Relaxed structures: Pnma TiSi(210) on Pm-3m YZn(100)

1 cell of TiSi(210) on 4 of YZn(100), with [001] along [011]; the film is strained by +3.2% and +0.7% in the plane and −0.4% along its normal. The learned potential PET-MAD placed the film on the substrate, for up to three pairs of terminations. DFT then relaxed up to 6 Å on each side of the interface, with the rest of the substrate held and the rest of the film rigid, and the same atoms of each slab alone.

The interface (20 Si, 20 Ti, 16 Y and 16 Zn atoms), relaxed in r2SCAN+rVV10:
72
Lattice="3.5529 3.5529 0 -7.1059 7.1059 0 0 0 38.4" pbc="T T F"
Y -0.003 3.548 7.155
Y -3.556 7.101 7.155
Y -0.003 7.101 7.155
Y -3.556 10.654 7.155
Zn 1.775 1.776 8.786
Zn -1.778 5.329 8.786
Zn 1.775 5.329 8.786
Zn -1.778 8.882 8.786
Y 0 3.553 10.628
Y 3.552 3.553 10.628
Y -3.553 7.106 10.628
Y 0 7.106 10.628
Zn -1.776 1.776 12.386
Zn 1.776 1.776 12.386
Zn -5.329 5.329 12.386
Zn -1.776 5.329 12.386
Y 0 0 14.162
Y -3.553 3.553 14.162
Y 0 3.553 14.162
Y -3.553 7.106 14.162
Zn 1.796 1.859 15.918
Zn 1.75 5.319 15.903
Zn -1.653 5.404 15.929
Zn -1.903 8.683 15.979
Y -3.736 6.894 17.5
Y 0.035 0.066 17.638
Y -3.316 3.604 17.818
Y 0.006 3.645 17.854
Zn -2.129 8.551 19.013
Zn -5.008 8.863 19.187
Zn -1.585 1.637 19.347
Zn -1.813 5.907 19.316
Si -1.595 3.847 20.64
Si -5.722 6.838 20.592
Ti 0.374 2.226 21.088
Ti -4.032 4.803 21.069
Si 2.566 3.515 21.335
Ti -3.617 8.091 21.422
Ti 0.585 5.33 21.516
Si -1.815 6.204 21.655
Si -0.772 1.585 23.21
Si -3.525 5.964 23.24
Ti -1.617 4.085 23.305
Ti -6.007 6.834 23.252
Ti 1.41 2.912 23.776
Ti -1.257 7.371 23.853
Si 0.521 5.401 24.004
Si -3.756 8.256 23.953
Si -2.692 3.599 25.611
Si -5.494 7.912 25.58
Ti -0.879 1.684 25.752
Ti -3.568 6.098 25.753
Ti -0.551 4.894 26.237
Ti -3.236 9.313 26.237
Si 1.379 3.09 26.383
Si -1.426 7.398 26.381
Si -0.338 2.724 27.996
Si -4.613 5.557 27.997
Ti -2.844 3.606 28.176
Ti -5.496 8.058 28.175
Ti 1.929 4.138 28.67
Ti -2.474 6.839 28.67
Si -0.602 4.985 28.764
Si -3.32 9.372 28.765
Ti -0.328 2.839 30.49
Ti -4.73 5.546 30.489
Si -2.215 4.71 30.621
Si -6.597 7.435 30.625
Ti 0.05 6.071 30.895
Ti -4.405 8.723 30.897
Si 1.781 4.163 31.309
Si -2.498 6.992 31.308

The strained slab of Pnma TiSi(210) alone (20 Si and 20 Ti atoms), relaxed in r2SCAN+rVV10:
40
Lattice="3.5529 3.5529 0 -7.1059 7.1059 0 0 0 24" pbc="T T F"
Si -1.568 3.936 6.702
Si -5.819 6.79 6.701
Ti 0.361 2.221 7.081
Ti -4.104 4.862 7.08
Si 2.543 3.505 7.346
Si -1.836 6.233 7.346
Ti 0.675 5.385 7.499
Ti -3.716 8.1 7.498
Si -0.753 1.577 9.21
Si -3.46 5.975 9.21
Ti -1.584 4.112 9.336
Ti -5.995 6.806 9.335
Ti 1.419 2.893 9.801
Ti -1.224 7.356 9.8
Si 0.551 5.403 10.002
Si -3.735 8.224 10
Si -2.66 3.576 11.615
Si -5.462 7.879 11.615
Ti -0.841 1.652 11.756
Ti -3.529 6.066 11.757
Ti -0.513 4.862 12.241
Ti -3.197 9.281 12.241
Si 1.417 3.058 12.386
Si -1.388 7.366 12.384
Si -0.299 2.692 14
Si -4.575 5.525 14
Ti -2.806 3.574 14.18
Ti -5.457 8.026 14.178
Ti 1.967 4.106 14.674
Ti -2.436 6.807 14.674
Si -0.564 4.953 14.768
Si -3.282 9.34 14.768
Ti -0.29 2.807 16.493
Ti -4.691 5.514 16.493
Si -2.177 4.679 16.625
Si -6.559 7.403 16.628
Ti 0.089 6.039 16.898
Ti -4.367 8.691 16.901
Si 1.82 4.131 17.312
Si -2.46 6.96 17.311

The interface (20 Si, 20 Ti, 16 Y and 16 Zn atoms), relaxed in r2SCAN+rVV10:
72
Lattice="3.5529 3.5529 0 -7.1059 7.1059 0 0 0 38.4" pbc="T T F"
Zn -1.776 5.325 6.658
Zn 1.777 5.325 6.658
Zn -5.328 8.879 6.658
Zn -1.776 8.878 6.658
Y -0.002 3.548 8.26
Y -3.555 7.101 8.26
Y -0.002 7.101 8.26
Y -3.555 10.654 8.26
Zn -1.774 1.778 10.052
Zn 1.779 1.778 10.052
Zn -5.327 5.331 10.052
Zn -1.774 5.331 10.052
Y 0 0 11.816
Y -3.553 3.553 11.816
Y 0 3.553 11.816
Y -3.553 7.106 11.816
Zn -1.776 1.776 13.592
Zn 1.776 1.776 13.592
Zn -5.329 5.329 13.592
Zn -1.776 5.329 13.592
Y 0.006 3.556 15.261
Y -3.555 7.099 15.26
Y -3.532 3.566 15.435
Y -3.566 10.638 15.434
Zn 1.717 1.757 17.089
Zn -5.304 5.306 17.099
Zn 1.799 5.302 17.1
Zn -1.757 5.388 17.091
Y -0.013 3.557 18.666
Y -3.559 7.117 18.664
Y -3.473 3.634 19.107
Y -3.634 10.575 19.106
Si -0.994 3.733 21.243
Si -3.742 8.091 21.243
Ti 0.873 1.878 21.498
Ti -1.886 6.224 21.497
Ti 1.202 5.034 21.86
Ti -5.043 5.895 21.859
Si 3.121 3.259 21.963
Si -3.268 3.975 21.964
Si 1.395 2.957 23.673
Si -2.966 5.703 23.673
Ti -1.128 3.802 23.799
Ti -3.81 8.225 23.799
Ti 0.097 0.8 24.285
Ti -0.808 7.001 24.286
Si 1.132 5.218 24.424
Si -5.226 5.965 24.424
Si -0.592 4.893 26.07
Si -4.903 7.689 26.07
Ti 1.33 3.082 26.211
Ti -3.087 5.775 26.21
Ti -1.891 2.745 26.695
Ti -2.759 8.985 26.695
Si -0.081 0.83 26.838
Si -0.829 7.181 26.84
Si 0.285 2.542 28.454
Si -2.546 6.815 28.454
Ti -0.598 5.043 28.632
Ti -5.052 7.697 28.634
Ti 2.424 3.824 29.128
Ti -3.832 4.676 29.128
Si -1.975 2.804 29.222
Si -2.81 9.076 29.222
Ti 0.168 2.531 30.947
Ti -2.536 6.93 30.947
Si -1.699 4.42 31.082
Si -4.423 8.801 31.079
Ti 0.493 5.708 31.355
Ti -5.711 6.609 31.352
Si 2.4 3.977 31.765
Si -3.979 4.701 31.766
